Relaxed structures from a DFT study of these cases:
- an O vacancy with added N near the interface of amorphous SiO2 on amorphous InGaZnO4
- an O vacancy near the interface of amorphous SiO2 on amorphous InGaZnO4

They can include metastable forms and reference structures, such as a clean host or a free molecule. Learned potentials proposed many of the starting structures, and made any amorphous part.

A periodic cell (Ga20In20NO149Si35Zn20, charge +1), relaxed in r2SCAN:
245
Lattice="11 0 0 0 11 0 0 0 26.3236" pbc="T T T"
Si 9.35 10.126 0.113
O 4.725 10.298 0.143
O 7.661 10.041 0.152
O 6.731 1.906 0.419
O 9.82 0.58 0.507
O 1.535 7.476 0.518
Zn 8.841 2.154 0.633
O 4.655 3.748 0.586
Zn 0.474 5.771 0.581
Ga 6.295 0.171 0.732
O 2.151 2.515 0.748
O 2.06 10.416 0.828
In 5.405 5.79 0.927
O 9.577 5.99 1.026
N 6.699 7.466 1.17
O 10.03 9.059 1.169
In 8.714 7.583 1.941
Ga 0.926 8.756 1.875
Zn 3.018 3.878 1.982
In 1.876 1.013 2.204
O 9.055 3.226 2.225
O 1.072 4.742 2.216
O 6.088 10.802 2.503
Zn 4.622 9.396 2.622
O 4.303 5.394 2.696
O 2.712 8.461 2.826
Ga 10.699 3.628 2.891
O 10.946 7.502 3.092
O 6.027 2.855 3.195
O 0.739 10.257 3.171
O 3.521 10.931 3.302
O 0.471 2.04 3.381
O 3.164 2.536 3.45
Zn 7.877 2.491 3.521
Zn 3.681 6.998 3.719
O 8.204 8.573 3.735
Ga 5.571 4.526 3.798
Zn 0.814 5.934 3.893
Zn 7.408 10.294 3.886
In 5.037 1.212 3.994
O 7.031 5.64 3.971
Ga 2.273 9.841 4.145
O 5.162 8.239 4.207
O 8.567 0.823 4.293
O 10.375 4.549 4.529
In 10.668 0.607 4.684
In 9.994 8.204 4.827
O 2.435 6.164 4.936
Zn 6.86 7.423 4.873
Ga 2.579 2.227 5.176
O 6.141 10.873 5.283
O 1.789 0.57 5.408
In 8.415 4.955 5.415
O 4.784 4.592 5.463
O 7.317 3.152 5.609
O 2.717 9.017 5.705
O 10.658 9.848 5.82
O 4.287 1.905 5.927
O 8.63 6.975 5.911
Zn 5.008 9.305 5.949
O 0.224 7.014 6.122
O 10.143 1.867 6.343
O 1.892 3.572 6.289
Zn 10.895 3.674 6.332
Ga 3.175 4.996 6.281
In 7.946 1.249 6.395
Ga 1.933 7.534 6.5
Ga 5.649 3.504 6.739
O 6.213 7.941 6.914
In 2.015 10.498 7.248
O 9.471 4.769 7.318
O 3.058 6.406 7.444
Ga 10.014 6.639 7.513
O 8.189 10.486 7.456
O 6.161 1.825 7.638
O 4.276 10.145 7.574
Ga 4.533 0.965 7.654
O 6.607 4.908 7.673
Zn 10.054 9.83 7.671
O 4.031 3.916 7.913
Ga 7.524 8.816 7.871
O 2.775 1.264 8.225
O 1.598 8.638 8.18
Zn 5.635 6.596 8.328
O 9.226 8.132 8.324
Zn 10.393 1.68 8.358
O 0.339 0.009 8.491
O 8.519 2.213 8.481
Ga 2.426 3.045 8.453
Ga 7.982 4.027 8.608
O 0.588 3.257 8.761
O 0.374 6.168 8.784
Ga 6.838 1.451 9.437
In 2.294 6.964 9.396
O 4.367 7.623 9.486
O 6.853 9.078 9.586
O 5.062 0.696 9.709
Ga 10.786 4.682 9.658
In 4.774 9.601 9.74
Zn 4.871 4.127 9.837
O 6.651 3.283 9.944
O 8.951 4.902 9.943
Zn 0.949 9.638 9.969
O 3.165 3.045 10.252
O 6.257 6.061 10.429
O 3.464 5.572 10.58
O 2.849 10.111 10.728
O 10.325 10.312 10.822
O 7.706 0.677 10.887
In 3.157 1.121 10.937
In 8.392 9.544 10.887
O 1.383 8.013 11.085
Ga 7.915 5.853 11.209
O 0.54 4.975 11.325
Ga 4.769 6.729 11.318
O 9.796 2.523 11.394
Zn 2.373 4.266 11.525
O 8.944 7.318 11.65
Ga 10.587 0.89 11.785
In 7.773 2.689 11.808
O 1.284 1.587 11.934
O 4.761 8.497 12.04
O 5.741 2.503 12.361
In 0.156 6.902 12.352
Zn 10.598 3.835 12.614
O 7.619 4.661 12.591
In 2.697 8.943 12.728
O 7.574 9.458 12.817
O 3.619 1.094 13.025
O 4.563 5.712 13.071
O 9.915 0.049 13.354
O 2.189 6.868 13.383
Si 5.114 1.516 13.523
O 2.443 4.165 13.453
Ga 5.747 9.184 13.534
Zn 7.916 0.211 13.627
O 10.24 5.5 13.638
Zn 8.511 7.884 13.567
O 5.943 0.12 13.658
O 10.402 8.395 13.668
O 1.357 10.182 13.743
In 5.962 4.238 13.883
Si 3.109 5.617 13.895
In 1.901 2.005 13.96
O 8.215 2.091 13.98
O 10.852 2.665 14.126
Si 10.821 9.893 14.122
O 6.638 7.738 14.385
O 4.072 9.222 14.508
O 5.098 2.539 14.753
Si 9.457 2.538 14.96
Si 9.756 5.447 15.184
O 8.648 6.647 15.391
O 9.073 4.02 15.502
O 6.357 5.289 15.538
O 3.419 5.641 15.48
Si 6.994 6.725 15.625
O 10.329 10.033 15.671
O 2.166 2.031 15.927
O 0.023 5.672 16.138
Si 4.043 9.693 16.084
O 9.699 1.542 16.2
O 5.37 10.594 16.278
O 2.73 10.524 16.497
O 7.881 10.751 16.501
Si 9.483 0.002 16.651
O 4.402 3.735 17.048
Si 3.586 5.107 17.011
O 6.636 7.409 17.037
Si 2.475 1.021 17.119
O 4.202 8.452 17.092
Si 6.495 0.181 17.261
O 6.306 1.784 17.392
O 2.087 4.931 17.619
Si 0.571 5.495 17.641
Si 4.962 2.531 17.944
Si 5.245 7.498 17.877
O 3.784 1.421 18.006
O 4.447 6.104 17.963
O 1.243 0.998 18.158
O 9.945 10.752 18.167
O 0.56 6.981 18.288
O 10.587 4.525 18.492
O 6.428 10.541 18.747
Si 10.929 0.719 19.027
O 10.057 2.056 19.298
O 5.722 8.073 19.321
O 5.351 3.106 19.414
O 2.591 8.068 19.63
Si 1.13 7.37 19.737
Si 10.342 3.564 19.772
Si 5.841 9.595 19.914
O 4.314 9.945 20.343
O 0.348 0.036 20.418
O 3.13 4.069 20.416
O 0.143 8.408 20.488
O 1.28 6.022 20.605
O 0.668 3.492 20.684
Si 4.705 3.869 20.668
O 9.12 4.109 20.712
O 5.304 5.364 20.894
Si 3.318 8.799 20.889
Si 1.769 4.573 21.099
Si 0.606 9.731 21.317
O 6.701 9.742 21.269
O 2.162 9.543 21.739
O 4.059 7.645 21.771
O 4.937 3.011 22.019
Si 5.031 6.399 22.107
Si 8.817 3.96 22.294
O 6.486 6.966 22.491
O 7.518 3.045 22.551
O 1.934 4.682 22.697
O 10.791 9.877 22.681
O 6.046 0.828 22.836
Si 6.719 10.358 22.787
O 8.915 8.051 22.881
Si 6.083 2.424 22.988
O 10.147 3.398 23.023
O 8.557 5.408 23.043
O 8.293 10.603 23.126
Si 7.879 6.883 23.259
O 4.381 5.549 23.356
Si 9.431 9.505 23.42
Si 2.922 5.05 23.904
O 6.034 9.388 23.868
O 5.739 2.843 24.521
Si 10.573 3.412 24.59
O 2.344 6.345 24.712
O 0.746 2.329 24.83
O 2.966 3.698 24.818
O 7.635 6.932 24.875
O 9.747 9.492 24.998
O 2.826 9.085 25.095
O 2.994 0.916 25.169
O 10.915 4.906 25.183
Si 2.248 2.366 25.45
O 9.147 3.148 25.356
In 6.196 8.469 25.65
In 8.723 5.249 25.653
Si 2.738 7.564 25.708
Si 3.136 10.464 25.927
Si 5.945 3.205 26.081
O 4.275 7.266 26.207
O 6.877 4.541 26.267

A periodic cell (Ga20In20NO149Si35Zn20, charge +1), relaxed in HSE06:
245
Lattice="11 0 0 0 11 0 0 0 26.3236" pbc="T T T"
Si 9.319 10.15 0.041
O 4.031 7.05 0.176
O 7.635 9.95 0.23
O 9.712 0.634 0.309
O 6.768 1.939 0.386
O 1.364 7.56 0.438
Zn 0.411 5.75 0.514
Zn 8.829 2.239 0.583
O 4.72 3.743 0.63
O 2.152 2.492 0.702
Ga 6.283 0.228 0.752
O 9.475 6.072 0.838
N 5.194 7.745 0.822
O 2.128 10.439 0.788
O 10.15 9.197 1.093
In 5.592 5.648 1.287
Ga 1.027 8.909 1.784
Zn 2.835 3.876 1.962
In 9.147 7.628 1.956
In 1.921 1.018 2.228
O 8.961 3.281 2.187
O 0.908 4.748 2.168
Zn 4.609 9.146 2.429
O 6.039 10.701 2.457
O 4.003 5.268 2.722
O 2.606 8.393 2.794
Ga 10.601 3.587 2.885
O 0.765 10.286 3.113
O 0.349 1.975 3.235
O 5.871 2.659 3.222
O 6.619 5.503 3.189
O 10.87 7.511 3.172
O 3.524 10.809 3.264
O 8.084 8.53 3.399
O 3.028 2.492 3.451
Zn 7.767 2.531 3.461
Ga 5.277 4.298 3.744
Zn 3.524 6.923 3.733
Zn 7.461 10.3 3.772
Zn 0.72 5.886 3.9
In 5.033 0.974 4.045
Ga 2.253 9.785 4.128
O 8.521 0.87 4.203
Zn 6.7 7.212 4.222
O 5.03 8.14 4.21
O 10.327 4.489 4.539
In 10.616 0.603 4.617
In 9.757 8.085 4.891
O 2.301 6.104 4.996
Ga 2.559 2.126 5.201
O 6.261 10.756 5.29
O 1.697 0.501 5.393
O 8.206 6.814 5.369
O 7.282 3.177 5.51
O 4.766 4.571 5.479
In 8.418 4.858 5.538
O 2.485 8.949 5.7
O 10.203 9.863 5.665
O 4.258 1.772 5.873
Zn 5.182 9.165 5.987
O 0.043 7.005 6.186
In 7.926 1.188 6.321
O 10.082 1.849 6.287
O 1.889 3.496 6.293
Ga 3.137 4.943 6.319
Zn 10.902 3.621 6.359
Ga 1.809 7.46 6.527
Ga 5.658 3.518 6.772
O 6.228 7.956 7.15
O 9.511 4.823 7.336
In 2.049 10.421 7.266
O 6.166 1.827 7.543
O 2.912 6.326 7.475
O 4.254 10.086 7.512
Ga 4.55 0.905 7.64
Zn 10.005 9.844 7.599
O 6.671 4.876 7.658
O 8.125 10.592 7.668
Ga 10.143 6.574 7.754
O 4.026 3.859 7.903
Ga 7.503 8.889 8.015
O 9.196 8.089 8.134
O 2.782 1.216 8.164
O 1.55 8.562 8.206
Zn 10.372 1.616 8.322
O 8.518 2.234 8.45
O 0.332 10.945 8.404
Ga 2.422 2.968 8.458
Zn 5.792 6.602 8.482
Ga 7.967 4.001 8.685
O 0.58 3.203 8.753
O 0.424 6.087 8.959
Ga 6.886 1.425 9.357
In 2.344 6.953 9.45
O 5.102 0.664 9.6
O 4.373 7.609 9.55
O 6.888 9.071 9.748
In 4.787 9.586 9.734
Ga 10.816 4.554 9.776
O 6.633 3.254 9.924
Zn 4.841 4.03 9.875
O 8.984 4.897 9.953
Zn 0.932 9.62 9.999
O 3.132 2.975 10.255
O 6.334 6.102 10.458
O 3.543 5.51 10.6
O 2.888 10.109 10.73
O 7.694 0.722 10.852
O 10.333 10.368 10.851
In 3.146 1.093 11.026
In 8.375 9.719 11.018
O 1.418 7.991 11.127
Ga 7.971 5.829 11.268
O 9.789 2.523 11.45
O 0.578 4.919 11.404
Ga 4.816 6.706 11.358
Zn 2.416 4.243 11.565
O 9.015 7.262 11.716
In 7.748 2.615 11.841
Ga 10.605 0.905 11.874
O 1.302 1.591 12.012
O 4.773 8.469 12.089
O 5.726 2.499 12.358
In 0.171 6.893 12.385
O 7.63 4.599 12.593
Zn 10.566 3.83 12.681
In 2.724 8.897 12.766
O 7.622 9.48 12.923
O 3.627 1.122 13.08
O 4.611 5.697 13.1
O 9.951 0.036 13.428
O 2.229 6.838 13.4
Si 5.138 1.529 13.548
O 2.515 4.149 13.495
Zn 8.55 7.877 13.593
Ga 5.778 9.181 13.557
O 5.951 0.125 13.654
O 10.255 5.502 13.68
O 10.447 8.382 13.727
O 1.4 10.137 13.768
Zn 7.925 0.187 13.91
In 5.998 4.207 13.924
Si 3.161 5.609 13.92
In 1.939 2.05 14.026
O 8.259 2.097 14.049
O 10.89 2.675 14.182
Si 10.868 9.879 14.166
O 6.653 7.73 14.422
O 4.099 9.216 14.535
O 5.153 2.522 14.792
Si 9.499 2.556 15.013
Si 9.786 5.465 15.223
O 8.675 6.652 15.428
O 3.457 5.655 15.505
O 9.132 4.035 15.572
O 6.401 5.279 15.556
Si 7.024 6.717 15.643
O 10.392 10.04 15.728
O 2.132 2.001 15.994
Si 4.078 9.702 16.096
O 0.064 5.73 16.151
O 9.761 1.565 16.253
O 5.394 10.628 16.257
O 7.916 10.816 16.415
O 2.766 10.512 16.543
Si 9.528 0.025 16.667
Si 3.613 5.132 17.032
O 4.396 3.745 17.084
O 6.689 7.389 17.067
O 4.277 8.478 17.114
Si 6.527 0.215 17.217
Si 2.484 0.997 17.169
O 6.32 1.803 17.417
O 2.113 4.987 17.643
Si 0.605 5.557 17.647
Si 5.298 7.502 17.887
O 3.798 1.422 18.037
Si 4.965 2.536 17.959
O 4.48 6.123 17.98
O 1.27 0.928 18.236
O 9.909 10.796 18.208
O 0.592 7.04 18.299
O 10.61 4.596 18.493
O 6.505 10.52 18.672
Si 10.916 0.748 19.062
O 10.091 2.122 19.294
O 5.771 8.082 19.333
O 5.351 3.112 19.433
O 2.628 8.152 19.607
Si 1.184 7.432 19.732
Si 10.345 3.635 19.758
Si 5.911 9.619 19.859
O 4.4 9.99 20.321
O 3.104 4.04 20.421
O 0.258 0.089 20.488
O 0.203 8.457 20.503
O 1.367 6.09 20.602
O 0.638 3.587 20.711
Si 4.682 3.884 20.662
O 9.104 4.197 20.671
O 5.236 5.396 20.871
Si 3.364 8.879 20.856
Si 1.779 4.624 21.102
O 6.811 9.834 21.172
Si 0.647 9.783 21.33
O 2.223 9.667 21.687
O 4.053 7.711 21.761
O 4.922 3.064 22.035
Si 5.003 6.445 22.071
Si 8.809 4.047 22.248
O 6.474 6.994 22.412
O 7.502 3.162 22.511
O 1.954 4.746 22.7
O 10.893 9.83 22.742
Si 6.828 10.462 22.67
O 6.133 0.91 22.772
O 8.894 8.109 22.781
Si 6.099 2.497 22.968
O 10.13 3.47 22.967
O 8.547 5.486 23.05
O 8.404 10.694 23.008
Si 7.849 6.972 23.197
O 4.383 5.624 23.354
Si 9.457 9.531 23.354
O 6.153 9.464 23.724
Si 2.944 5.086 23.909
O 5.778 2.892 24.508
Si 10.557 3.477 24.528
O 0.725 2.406 24.786
O 2.978 3.726 24.81
O 2.372 6.365 24.75
O 7.588 7.046 24.816
O 9.628 9.443 24.949
O 2.889 0.929 25.053
O 10.89 4.973 25.1
O 2.962 9.062 25.132
O 9.133 3.22 25.288
Si 2.224 2.394 25.402
In 8.671 5.298 25.473
In 6.245 8.624 25.508
Si 2.647 7.59 25.755
Si 3.176 10.536 25.86
Si 5.968 3.248 26.07
O 6.885 4.612 26.252
O 4.77 10.535 26.26

A periodic cell (Ga20In20NO149Si35Zn20, charge +1), relaxed in HSE06:
245
Lattice="11 0 0 0 11 0 0 0 26.3236" pbc="T T T"
Si 9.348 10.052 0.073
O 7.678 9.841 0.212
N 5.239 7.327 0.274
O 9.809 0.501 0.447
O 6.905 1.788 0.383
Zn 0.385 5.774 0.549
Zn 8.931 2.13 0.584
O 4.819 3.494 0.56
O 1.337 7.585 0.557
Ga 6.337 0.093 0.707
O 2.123 2.554 0.73
O 3.974 7.834 0.804
O 9.432 5.993 0.851
O 2.665 10.557 0.953
In 5.496 5.44 1.075
O 10.039 9.008 1.13
In 8.862 7.505 1.927
Zn 2.584 3.89 2.104
Ga 0.71 8.647 2.075
In 1.875 1.004 2.216
O 8.9 3.219 2.176
O 0.777 4.776 2.251
Zn 4.183 9.318 2.448
O 5.816 10.645 2.382
O 3.886 5.233 2.604
Ga 10.495 3.576 2.925
O 6.487 5.482 3.027
O 2.333 8.372 3.004
O 0.631 10.304 3.071
O 5.778 2.644 3.2
O 10.644 7.431 3.195
O 0.308 1.982 3.258
Zn 7.665 2.49 3.404
O 7.934 8.51 3.382
O 2.949 2.487 3.499
O 3.359 10.827 3.499
Ga 5.162 4.297 3.655
Zn 3.412 6.878 3.674
Zn 7.251 10.264 3.709
Zn 0.545 5.865 4.044
O 8.383 0.803 4.148
In 4.929 1.003 4.058
Zn 6.516 7.163 4.093
O 4.877 8.133 4.136
Ga 2.021 9.832 4.264
In 10.47 0.588 4.568
O 10.184 4.44 4.587
In 9.534 8.051 4.919
O 2.218 6.065 4.988
Ga 2.443 2.082 5.227
O 8.011 6.737 5.271
O 6.131 10.74 5.271
O 4.679 4.558 5.416
O 1.537 0.482 5.459
O 7.158 3.107 5.493
In 8.257 4.809 5.599
O 10.204 9.793 5.602
O 2.407 8.941 5.78
O 4.16 1.784 5.908
Zn 5.042 9.127 5.951
O 10.942 6.955 6.138
In 7.802 1.146 6.289
O 9.944 1.798 6.268
O 1.787 3.468 6.316
Ga 3.061 4.921 6.299
Zn 10.786 3.561 6.378
Ga 1.708 7.43 6.528
Ga 5.543 3.465 6.719
O 6.133 7.951 7.126
O 9.414 4.795 7.343
In 1.968 10.386 7.334
O 2.823 6.301 7.466
Zn 9.955 9.8 7.536
O 4.182 10.065 7.541
O 6.075 1.79 7.556
O 6.597 4.84 7.594
O 8.088 10.537 7.575
Ga 4.46 0.88 7.655
Ga 10.082 6.53 7.745
O 3.942 3.846 7.867
O 9.108 8.043 8.04
Ga 7.421 8.874 7.981
O 2.695 1.192 8.189
O 1.424 8.517 8.229
Zn 10.248 1.567 8.326
Ga 2.318 2.954 8.422
Zn 5.726 6.584 8.447
O 0.225 10.909 8.418
O 8.418 2.221 8.459
O 0.472 3.161 8.736
Ga 7.88 3.994 8.677
O 0.362 6.039 8.941
Ga 6.773 1.462 9.375
In 2.281 6.929 9.447
O 4.314 7.594 9.53
O 5.007 0.664 9.636
O 6.847 9.106 9.722
Zn 4.742 4.023 9.838
Ga 10.745 4.515 9.78
In 4.732 9.569 9.754
O 6.536 3.284 9.914
O 8.918 4.87 9.948
Zn 0.847 9.595 10.026
O 3.041 2.977 10.218
O 6.32 6.141 10.426
O 3.506 5.5 10.59
O 2.82 10.097 10.73
O 7.622 0.755 10.838
O 10.283 10.382 10.892
In 3.1 1.089 11
In 8.314 9.775 11.003
O 1.375 7.973 11.124
Ga 7.939 5.835 11.258
Ga 4.79 6.702 11.33
O 0.532 4.912 11.391
O 9.764 2.517 11.464
Zn 2.365 4.234 11.553
O 9.011 7.243 11.718
Ga 10.586 0.909 11.922
In 7.73 2.624 11.851
O 1.28 1.598 12.023
O 4.763 8.485 12.045
O 5.709 2.521 12.352
In 0.146 6.892 12.398
O 7.613 4.606 12.586
Zn 10.54 3.837 12.691
In 2.709 8.904 12.75
O 7.621 9.502 12.918
O 3.614 1.123 13.05
O 4.604 5.708 13.071
O 2.225 6.849 13.389
O 9.941 0.045 13.482
Si 5.122 1.532 13.525
O 2.509 4.16 13.479
Ga 5.78 9.185 13.519
O 5.95 0.139 13.622
Zn 8.547 7.891 13.571
O 10.286 5.502 13.711
O 10.438 8.391 13.754
O 1.396 10.138 13.764
In 5.974 4.207 13.914
Si 3.16 5.619 13.897
Zn 7.915 0.195 13.982
In 1.943 2.063 14.025
O 8.258 2.118 14.074
O 10.89 2.682 14.18
Si 10.873 9.883 14.198
O 6.651 7.713 14.37
O 4.117 9.217 14.502
O 5.125 2.516 14.777
Si 9.508 2.578 15.028
Si 9.806 5.487 15.252
O 8.681 6.664 15.415
O 6.412 5.277 15.535
O 3.48 5.656 15.478
O 9.159 4.054 15.601
Si 7.031 6.717 15.605
O 10.45 10.062 15.775
O 2.137 2.022 15.993
Si 4.114 9.714 16.06
O 0.066 5.778 16.196
O 5.438 10.635 16.209
O 9.799 1.599 16.271
O 7.964 10.852 16.364
O 2.808 10.534 16.491
Si 9.574 0.061 16.69
Si 3.648 5.131 17.004
O 6.699 7.407 17.017
Si 2.517 1.002 17.146
O 4.442 3.751 17.057
O 4.302 8.498 17.087
Si 6.565 0.23 17.171
O 6.348 1.813 17.407
O 2.155 4.965 17.616
Si 0.675 5.602 17.667
Si 4.992 2.547 17.949
O 4.501 6.135 17.948
Si 5.319 7.512 17.852
O 3.83 1.427 18.013
O 1.321 0.88 18.223
O 9.915 10.873 18.248
O 0.763 7.094 18.289
O 10.694 4.685 18.57
O 6.581 10.502 18.599
Si 10.985 0.777 19.09
O 10.261 2.197 19.337
O 5.824 8.072 19.291
O 5.343 3.134 19.423
O 2.796 8.219 19.607
Si 1.346 7.505 19.721
Si 10.462 3.708 19.827
Si 6.056 9.597 19.811
O 4.594 10.018 20.38
O 0.342 0.138 20.524
O 0.353 8.534 20.465
O 3.163 4.081 20.586
O 1.518 6.192 20.626
Si 4.75 3.901 20.696
O 9.171 4.202 20.703
O 0.708 3.74 20.841
O 5.331 5.406 20.875
Si 3.524 8.922 20.876
O 7.078 9.769 21.034
Si 1.869 4.759 21.238
Si 0.79 9.829 21.339
O 2.374 9.732 21.673
O 4.192 7.737 21.779
O 5.048 3.058 22.037
Si 5.138 6.462 22.077
Si 8.915 4.034 22.28
O 6.632 6.971 22.383
O 6.314 0.863 22.521
Si 7.042 10.43 22.519
O 7.614 3.157 22.569
O 2.035 5.013 22.835
O 9.061 8.093 22.78
O 0.07 9.804 22.77
Si 6.223 2.409 22.909
O 8.597 10.689 22.926
O 10.231 3.459 23.002
O 8.679 5.473 23.076
Si 7.998 6.971 23.193
O 4.521 5.67 23.38
Si 9.617 9.521 23.351
O 6.352 9.438 23.551
Si 3.1 5.207 24.031
O 5.87 2.61 24.473
Si 10.695 3.477 24.552
O 0.888 2.428 24.747
O 3.097 3.796 24.843
O 7.726 7.037 24.803
O 9.737 9.46 24.951
O 3.056 1.014 25.098
O 10.991 4.986 25.121
O 2.759 6.415 25.097
O 2.869 9.149 25.151
O 9.307 3.162 25.346
In 6.253 8.576 25.317
Si 2.354 2.46 25.441
In 8.713 5.223 25.442
Si 3.363 10.587 25.829
Si 6.084 3.05 26.008
Si 2.698 7.759 25.995
O 4.997 10.416 25.955
O 6.946 4.444 26.118

A periodic cell (Ga20In20NO149Si35Zn20, net moment 1 μB), relaxed in HSE06:
245
Lattice="11 0 0 0 11 0 0 0 26.3236" pbc="T T T"
O 4.774 10.338 0.001
Si 9.336 10.116 0.085
O 7.652 10.037 0.165
O 9.813 0.577 0.407
O 6.733 1.911 0.415
O 1.544 7.51 0.524
Zn 8.856 2.156 0.587
O 4.663 3.754 0.552
Zn 0.474 5.792 0.562
Ga 6.279 0.177 0.722
O 2.162 2.529 0.725
O 2.156 10.472 0.825
In 5.375 5.775 0.9
O 9.584 6.013 0.996
N 6.774 7.383 1.052
O 10.033 9.077 1.151
In 8.752 7.594 1.925
Ga 0.922 8.75 1.911
Zn 2.976 3.892 1.999
In 1.885 1.03 2.197
O 9.041 3.225 2.183
O 1.046 4.75 2.206
O 6.025 10.778 2.475
O 4.293 5.402 2.674
Zn 4.564 9.421 2.75
Ga 10.673 3.63 2.867
O 2.674 8.482 2.863
O 10.909 7.51 3.092
O 0.725 10.281 3.125
O 5.98 2.846 3.2
O 0.43 2.029 3.322
O 3.113 2.542 3.447
O 3.481 10.958 3.366
Zn 7.843 2.503 3.47
Zn 3.638 6.997 3.741
O 8.165 8.571 3.678
Ga 5.53 4.518 3.803
Zn 0.77 5.93 3.906
Zn 7.387 10.31 3.861
In 5.016 1.216 4.022
O 6.991 5.616 3.958
O 5.123 8.215 4.243
Ga 2.202 9.88 4.182
O 8.534 0.849 4.251
O 10.332 4.545 4.501
In 10.619 0.638 4.656
In 9.932 8.197 4.818
O 2.393 6.155 4.939
Zn 6.829 7.412 4.855
Ga 2.541 2.216 5.177
O 6.128 10.89 5.265
O 1.722 0.573 5.405
In 8.387 4.954 5.398
O 4.735 4.585 5.463
O 7.277 3.174 5.603
O 2.627 9.028 5.72
O 10.577 9.862 5.741
O 4.238 1.895 5.911
O 8.579 6.967 5.85
Zn 5.029 9.319 5.973
O 0.177 7.031 6.113
O 10.096 1.879 6.31
O 1.848 3.575 6.253
Zn 10.857 3.673 6.327
Ga 3.125 4.992 6.287
In 7.92 1.274 6.369
Ga 1.88 7.545 6.526
Ga 5.622 3.531 6.747
O 6.213 7.964 6.956
O 9.439 4.797 7.293
In 1.978 10.5 7.263
O 8.168 10.516 7.424
O 2.98 6.391 7.451
Ga 9.999 6.638 7.516
Ga 4.486 0.98 7.647
O 6.111 1.845 7.613
Zn 10.031 9.845 7.614
O 4.231 10.161 7.572
O 6.575 4.918 7.681
O 3.975 3.903 7.907
Ga 7.514 8.861 7.884
O 2.727 1.274 8.176
O 1.575 8.634 8.19
Zn 10.351 1.676 8.344
O 9.205 8.142 8.265
O 8.469 2.236 8.446
Zn 5.687 6.635 8.387
O 0.301 0 8.464
Ga 2.382 3.03 8.47
Ga 7.949 4.036 8.607
O 0.551 3.269 8.746
O 0.351 6.176 8.791
Ga 6.78 1.498 9.408
In 2.283 6.979 9.406
O 4.346 7.645 9.5
O 6.836 9.142 9.589
O 5.007 0.723 9.684
Ga 10.773 4.691 9.662
In 4.737 9.628 9.71
Zn 4.814 4.097 9.829
O 6.608 3.316 9.933
O 8.939 4.89 9.93
Zn 0.912 9.651 10
O 3.108 3.022 10.26
O 6.295 6.146 10.433
O 3.487 5.567 10.571
O 2.848 10.126 10.749
O 7.652 0.732 10.828
In 8.331 9.704 10.896
O 10.293 10.347 10.864
In 3.152 1.124 11.011
O 1.385 7.997 11.1
Ga 7.93 5.838 11.221
O 0.528 4.972 11.326
Ga 4.779 6.738 11.317
O 9.771 2.499 11.447
Zn 2.364 4.291 11.529
O 8.984 7.263 11.678
In 7.745 2.654 11.816
Ga 10.588 0.89 11.864
O 1.286 1.578 12
O 4.747 8.487 12.064
O 5.73 2.497 12.356
In 0.13 6.904 12.354
Zn 10.569 3.834 12.623
O 7.604 4.629 12.574
In 2.698 8.911 12.734
O 7.571 9.487 12.808
O 3.62 1.137 13.075
O 4.574 5.709 13.071
O 9.936 0.036 13.431
O 2.2 6.856 13.388
Si 5.131 1.54 13.547
O 2.466 4.171 13.459
Zn 8.512 7.902 13.528
Ga 5.759 9.196 13.527
O 5.938 0.132 13.672
O 10.252 5.491 13.659
O 10.404 8.378 13.706
Zn 7.917 0.196 13.768
O 1.374 10.118 13.764
In 5.97 4.227 13.891
Si 3.129 5.622 13.896
In 1.921 2.064 14.002
O 8.242 2.094 14.012
O 10.873 2.682 14.152
Si 10.843 9.865 14.159
O 6.676 7.774 14.409
O 4.095 9.218 14.519
O 5.135 2.546 14.781
Si 9.482 2.541 14.98
Si 9.771 5.447 15.2
O 8.669 6.637 15.418
O 9.107 4.018 15.543
O 6.366 5.314 15.516
O 3.432 5.639 15.483
Si 7.024 6.735 15.622
O 10.372 10.013 15.719
O 2.126 2.002 15.971
O 0.045 5.688 16.143
Si 4.075 9.69 16.083
O 9.739 1.538 16.215
O 5.395 10.597 16.288
O 2.765 10.512 16.512
O 7.907 10.777 16.477
Si 9.515 0.003 16.66
Si 3.604 5.12 17.011
O 6.673 7.399 17.046
Si 2.487 0.995 17.14
O 4.4 3.739 17.069
O 4.243 8.455 17.092
Si 6.521 0.191 17.253
O 6.319 1.787 17.412
O 2.107 4.965 17.628
Si 0.591 5.519 17.638
Si 4.967 2.53 17.945
Si 5.281 7.496 17.869
O 3.797 1.418 18.012
O 4.472 6.111 17.958
O 1.284 0.914 18.214
O 9.937 10.759 18.189
O 0.572 7.004 18.287
O 10.611 4.55 18.493
O 6.479 10.533 18.73
Si 10.94 0.705 19.046
O 10.108 2.07 19.276
O 5.751 8.074 19.315
O 5.351 3.1 19.418
O 2.608 8.107 19.608
Si 1.161 7.389 19.724
Si 10.358 3.577 19.756
Si 5.88 9.596 19.891
O 4.357 9.956 20.325
O 3.127 4.024 20.449
O 0.294 0.038 20.463
O 0.178 8.409 20.499
O 1.345 6.039 20.576
O 0.662 3.529 20.695
Si 4.707 3.854 20.672
O 9.114 4.091 20.676
O 5.277 5.359 20.88
Si 3.345 8.825 20.863
Si 1.78 4.589 21.102
O 6.744 9.755 21.235
Si 0.627 9.732 21.331
O 4.067 7.663 21.744
O 2.197 9.586 21.707
O 4.965 3.004 22.019
Si 5.026 6.408 22.082
Si 8.826 3.96 22.26
O 6.486 6.956 22.45
O 7.539 3.038 22.532
O 1.923 4.737 22.696
O 10.848 9.819 22.721
O 6.091 0.822 22.825
O 8.913 8.045 22.829
Si 6.776 10.361 22.751
Si 6.113 2.416 22.98
O 10.153 3.411 22.996
O 8.562 5.414 22.969
O 8.354 10.608 23.064
Si 7.883 6.875 23.211
O 4.37 5.578 23.338
Si 9.448 9.478 23.397
O 6.118 9.373 23.822
Si 2.918 5.086 23.902
O 5.771 2.834 24.509
Si 10.576 3.451 24.561
O 2.363 6.375 24.729
O 0.747 2.372 24.814
O 2.965 3.728 24.799
O 7.638 6.913 24.82
O 9.692 9.436 24.982
O 2.988 0.95 25.117
O 10.908 4.942 25.145
O 2.825 9.112 25.083
O 9.154 3.187 25.328
Si 2.249 2.393 25.43
In 6.217 8.485 25.61
In 8.722 5.268 25.65
Si 2.746 7.604 25.718
Si 3.168 10.506 25.886
Si 5.96 3.209 26.067
O 6.878 4.549 26.249
O 4.282 7.305 26.221
